Relaxed crystal structures

Mn (P63/mmc), no spin, relaxed in r2SCAN:
{"group": "P6_3/mmc", "cell": {"a": 2.455, "c": 3.989}, "sites": [["Mn", "2c", "1/3", "2/3", 0.25]]}

YZr2N3 (I4/mmm), relaxed in LDA:
{"group": "I4/mmm", "cell": {"a": 3.267, "c": 13.79}, "sites": [["Y", "2a", 0, 0, 0], ["Zr", "4e", 0, 0, 0.3325], ["N", "2b", 0, 0, 0.5], ["N", "4e", 0, 0, 0.171]]}
